Relaxed surfaces of CuInHfS4 (P4122)

Miller indices refer to the conventional cell with roughly a = 7.4 Å, c = 10.4 Å. A slab's termination, or an adsorbate's site, needn't be the most stable one. Unless it was free, the lattice is the bulk crystal's, which may come from another functional.

A (110) slab with CO added as an adsorbate (1 C, 8 Cu, 8 Hf, 8 In, 1 O and 32 S atoms), relaxed in r2SCAN+rVV10 with the first 28 atoms held:
58
Lattice="10.3659 0 0 0 10.4765 0 0 0 25.3664" pbc="T T F"
Cu 9.07 0 7.201
S 2.596 1.302 7.187
S 5.179 9.174 7.187
S 7.639 1.555 7.348
S 0.135 8.921 7.348
S 10.256 3.947 7.47
S 7.884 6.529 7.47
In 5.046 1.176 7.646
S 5.339 3.918 7.571
S 2.435 6.559 7.571
In 2.728 9.3 7.646
Hf 7.811 4.114 7.828
Hf 10.329 6.363 7.828
Cu 1.354 2.466 8.706
Cu 6.42 8.011 8.706
In 7.792 1.284 10.049
Hf 5.097 3.965 10.039
Hf 2.678 6.511 10.039
In 10.348 9.192 10.049
S 2.614 3.958 10.075
S 5.161 6.519 10.075
S 0.011 1.301 10.191
S 5.209 1.418 10.183
S 7.697 3.974 10.225
S 0.077 6.503 10.225
S 2.565 9.058 10.183
S 7.764 9.175 10.191
Cu 3.887 0 11.324
Cu 9.069 5.24 11.54
S 2.512 1.266 12.634
S 0.031 3.824 12.676
S 5.202 3.926 12.665
S 2.575 6.552 12.668
S 7.746 6.663 12.669
S 5.252 9.21 12.653
S 7.796 1.282 12.799
Hf 10.279 1.28 12.822
In 2.62 3.979 12.814
In 5.156 6.505 12.801
Hf 7.853 9.205 12.839
S 10.338 9.207 12.806
Cu 6.517 2.759 14.183
Cu 1.233 7.717 14.173
Hf 2.648 1.16 15.025
Hf 5.114 9.286 15.048
In 10.256 4.064 15.208
In 7.891 6.424 15.201
S 0.174 1.379 15.308
S 7.602 9.145 15.305
S 5.098 1.238 15.415
S 2.58 3.736 15.434
S 5.268 6.694 15.439
S 2.671 9.209 15.413
S 7.782 3.941 15.668
S 10.353 6.53 15.676
Cu 4.418 4.768 16.223
C 5.179 4.002 17.7
O 5.576 3.514 18.641

A (110) slab with CO added as an adsorbate (1 C, 8 Cu, 8 Hf, 8 In, 1 O and 32 S atoms), relaxed in r2SCAN+rVV10 with the first 28 atoms held:
58
Lattice="10.3659 0 0 0 10.4765 0 0 0 25.3664" pbc="T T F"
Cu 9.07 0 7.201
S 2.596 1.302 7.187
S 5.179 9.174 7.187
S 7.639 1.555 7.348
S 0.135 8.921 7.348
S 10.256 3.947 7.47
S 7.884 6.529 7.47
In 5.046 1.176 7.646
S 5.339 3.918 7.571
S 2.435 6.559 7.571
In 2.728 9.3 7.646
Hf 7.811 4.114 7.828
Hf 10.329 6.363 7.828
Cu 1.354 2.466 8.706
Cu 6.42 8.011 8.706
In 7.792 1.284 10.049
Hf 5.097 3.965 10.039
Hf 2.678 6.511 10.039
In 10.348 9.192 10.049
S 2.614 3.958 10.075
S 5.161 6.519 10.075
S 0.011 1.301 10.191
S 5.209 1.418 10.183
S 7.697 3.974 10.225
S 0.077 6.503 10.225
S 2.565 9.058 10.183
S 7.764 9.175 10.191
Cu 3.887 0 11.324
Cu 9.073 5.238 11.542
S 2.507 1.269 12.634
S 0.025 3.815 12.681
S 5.184 3.953 12.678
S 2.573 6.549 12.675
S 7.752 6.659 12.682
S 5.248 9.212 12.67
S 7.784 1.291 12.798
Hf 10.262 1.257 12.817
In 2.602 3.965 12.808
In 5.161 6.555 12.798
Hf 7.802 9.208 12.84
S 10.317 9.197 12.783
Cu 6.527 2.797 14.163
Cu 1.216 7.717 14.15
Hf 2.605 1.142 15.023
Hf 5.14 9.385 15.147
In 10.224 4.069 15.209
In 7.913 6.421 15.211
S 0.144 1.321 15.29
S 7.645 9.156 15.312
S 5.057 1.335 15.411
S 2.685 9.199 15.408
S 2.441 3.684 15.527
S 5.318 6.776 15.487
S 7.778 3.943 15.686
Cu 3.89 5.223 15.651
S 10.361 6.546 15.678
C 5.246 9.317 17.524
O 5.297 9.289 18.649

A (110) slab (8 Cu, 8 Hf, 8 In and 32 S atoms), relaxed in r2SCAN+rVV10 with the first 28 atoms held:
56
Lattice="10.3659 0 0 0 10.4765 0 0 0 25.3664" pbc="T T F"
Cu 9.07 0 7.201
S 2.596 1.302 7.187
S 5.179 9.174 7.187
S 7.639 1.555 7.348
S 0.135 8.921 7.348
S 10.256 3.947 7.47
S 7.884 6.529 7.47
In 5.046 1.176 7.646
S 5.339 3.918 7.571
S 2.435 6.559 7.571
In 2.728 9.3 7.646
Hf 7.811 4.114 7.828
Hf 10.329 6.363 7.828
Cu 1.354 2.466 8.706
Cu 6.42 8.011 8.706
In 7.792 1.284 10.049
Hf 5.097 3.965 10.039
Hf 2.678 6.511 10.039
In 10.348 9.192 10.049
S 2.614 3.958 10.075
S 5.161 6.519 10.075
S 0.011 1.301 10.191
S 5.209 1.418 10.183
S 7.697 3.974 10.225
S 0.077 6.503 10.225
S 2.565 9.058 10.183
S 7.764 9.175 10.191
Cu 3.887 0 11.324
Cu 9.069 5.239 11.543
S 2.513 1.264 12.639
S 5.26 9.212 12.642
S 0.026 3.82 12.687
S 5.195 3.937 12.673
S 2.582 6.538 12.677
S 7.747 6.657 12.688
S 7.796 1.282 12.788
Hf 10.278 1.273 12.825
In 2.61 3.954 12.814
In 5.165 6.524 12.815
Hf 7.86 9.204 12.831
S 10.343 9.196 12.791
Cu 6.543 2.77 14.157
Cu 1.233 7.703 14.164
Hf 2.625 1.123 15.036
Hf 5.146 9.356 15.039
In 10.229 4.06 15.224
In 7.905 6.413 15.225
S 0.154 1.32 15.295
S 7.617 9.161 15.294
S 5.07 1.295 15.394
S 2.702 9.183 15.398
S 2.456 3.683 15.515
S 5.32 6.795 15.522
S 7.778 3.933 15.682
Cu 3.889 5.238 15.662
S 10.356 6.54 15.682

A (110) slab (8 Cu, 8 Hf, 8 In and 32 S atoms), relaxed in HSE06+D4 with the first 28 atoms held:
56
Lattice="10.3659 0 0 0 10.4765 0 0 0 25.3664" pbc="T T F"
Cu 9.07 0 7.201
S 2.596 1.302 7.187
S 5.179 9.174 7.187
S 7.639 1.555 7.348
S 0.135 8.921 7.348
S 10.256 3.947 7.47
S 7.884 6.529 7.47
In 5.046 1.176 7.646
S 5.339 3.918 7.571
S 2.435 6.559 7.571
In 2.728 9.3 7.646
Hf 7.811 4.114 7.828
Hf 10.329 6.363 7.828
Cu 1.354 2.466 8.706
Cu 6.42 8.011 8.706
In 7.792 1.284 10.049
Hf 5.097 3.965 10.039
Hf 2.678 6.511 10.039
In 10.348 9.192 10.049
S 2.614 3.958 10.075
S 5.161 6.519 10.075
S 0.011 1.301 10.191
S 5.209 1.418 10.183
S 7.697 3.974 10.225
S 0.077 6.503 10.225
S 2.565 9.058 10.183
S 7.764 9.175 10.191
Cu 3.887 0 11.324
Cu 9.07 5.238 11.554
S 2.504 1.279 12.641
S 5.27 9.198 12.641
S 0.052 3.817 12.68
S 5.178 3.957 12.659
S 2.597 6.52 12.659
S 7.723 6.659 12.68
S 7.798 1.268 12.75
Hf 10.279 1.282 12.812
In 2.617 3.948 12.794
In 5.158 6.528 12.794
Hf 7.862 9.195 12.812
S 10.343 9.208 12.75
Cu 6.552 2.781 14.139
Cu 1.222 7.695 14.139
Hf 2.614 1.118 15.037
Hf 5.16 9.359 15.037
In 10.236 4.081 15.193
In 7.904 6.395 15.193
S 0.148 1.306 15.27
S 7.627 9.171 15.27
S 5.051 1.291 15.403
S 2.723 9.185 15.403
S 2.434 3.679 15.481
S 5.341 6.797 15.481
S 7.811 3.941 15.667
Cu 3.887 5.238 15.689
S 10.33 6.536 15.667

A (110) slab with CO added as an adsorbate (1 C, 8 Cu, 8 Hf, 8 In, 1 O and 32 S atoms), relaxed in HSE06+D4 with the first 28 atoms held:
58
Lattice="10.3659 0 0 0 10.4765 0 0 0 25.3664" pbc="T T F"
Cu 9.07 0 7.201
S 2.596 1.302 7.187
S 5.179 9.174 7.187
S 7.639 1.555 7.348
S 0.135 8.921 7.348
S 10.256 3.947 7.47
S 7.884 6.529 7.47
In 5.046 1.176 7.646
S 5.339 3.918 7.571
S 2.435 6.559 7.571
In 2.728 9.3 7.646
Hf 7.811 4.114 7.828
Hf 10.329 6.363 7.828
Cu 1.354 2.466 8.706
Cu 6.42 8.011 8.706
In 7.792 1.284 10.049
Hf 5.097 3.965 10.039
Hf 2.678 6.511 10.039
In 10.348 9.192 10.049
S 2.614 3.958 10.075
S 5.161 6.519 10.075
S 0.011 1.301 10.191
S 5.209 1.418 10.183
S 7.697 3.974 10.225
S 0.077 6.503 10.225
S 2.565 9.058 10.183
S 7.764 9.175 10.191
Cu 3.887 0 11.324
Cu 9.073 5.237 11.554
S 2.497 1.283 12.632
S 0.048 3.811 12.677
S 5.17 3.972 12.66
S 2.588 6.526 12.657
S 7.73 6.662 12.677
S 5.258 9.196 12.664
S 10.316 9.206 12.746
S 7.787 1.278 12.759
Hf 10.263 1.265 12.803
In 2.608 3.956 12.782
In 5.157 6.556 12.775
Hf 7.808 9.199 12.822
Cu 6.558 2.814 14.13
Cu 1.193 7.694 14.119
Hf 2.594 1.137 15.021
Hf 5.15 9.395 15.127
In 10.229 4.085 15.182
In 7.907 6.41 15.184
S 0.137 1.308 15.269
S 7.649 9.169 15.288
S 5.037 1.33 15.42
S 5.338 6.782 15.449
S 2.708 9.202 15.415
S 2.421 3.683 15.486
S 7.808 3.953 15.676
Cu 3.888 5.228 15.67
S 10.331 6.538 15.671
C 5.27 9.234 17.532
O 5.32 9.141 18.645

A (110) slab with CO added as an adsorbate (1 C, 8 Cu, 8 Hf, 8 In, 1 O and 32 S atoms), relaxed in HSE06+D4 with the first 28 atoms held:
58
Lattice="10.3659 0 0 0 10.4765 0 0 0 25.3664" pbc="T T F"
Cu 9.07 0 7.201
S 2.596 1.302 7.187
S 5.179 9.174 7.187
S 7.639 1.555 7.348
S 0.135 8.921 7.348
S 10.256 3.947 7.47
S 7.884 6.529 7.47
In 5.046 1.176 7.646
S 5.339 3.918 7.571
S 2.435 6.559 7.571
In 2.728 9.3 7.646
Hf 7.811 4.114 7.828
Hf 10.329 6.363 7.828
Cu 1.354 2.466 8.706
Cu 6.42 8.011 8.706
In 7.792 1.284 10.049
Hf 5.097 3.965 10.039
Hf 2.678 6.511 10.039
In 10.348 9.192 10.049
S 2.614 3.958 10.075
S 5.161 6.519 10.075
S 0.011 1.301 10.191
S 5.209 1.418 10.183
S 7.697 3.974 10.225
S 0.077 6.503 10.225
S 2.565 9.058 10.183
S 7.764 9.175 10.191
Cu 3.887 0 11.324
Cu 9.071 5.237 11.553
S 2.5 1.28 12.628
S 5.187 3.942 12.647
S 5.263 9.192 12.646
S 0.054 3.818 12.674
S 2.592 6.532 12.652
S 7.724 6.665 12.663
S 7.798 1.268 12.76
Hf 10.277 1.283 12.805
In 2.626 3.973 12.793
In 5.152 6.505 12.781
Hf 7.854 9.195 12.82
S 10.336 9.214 12.771
Cu 6.536 2.766 14.153
Cu 1.221 7.693 14.158
Hf 2.637 1.153 15.016
Hf 5.127 9.291 15.039
In 10.253 4.061 15.184
In 7.889 6.41 15.172
S 0.164 1.364 15.287
S 7.611 9.153 15.282
S 5.08 1.236 15.413
S 2.551 3.728 15.4
S 5.292 6.704 15.407
S 2.693 9.209 15.416
S 7.803 3.949 15.655
S 10.325 6.507 15.671
Cu 4.38 4.793 16.199
C 5.176 4.003 17.703
O 5.589 3.517 18.628
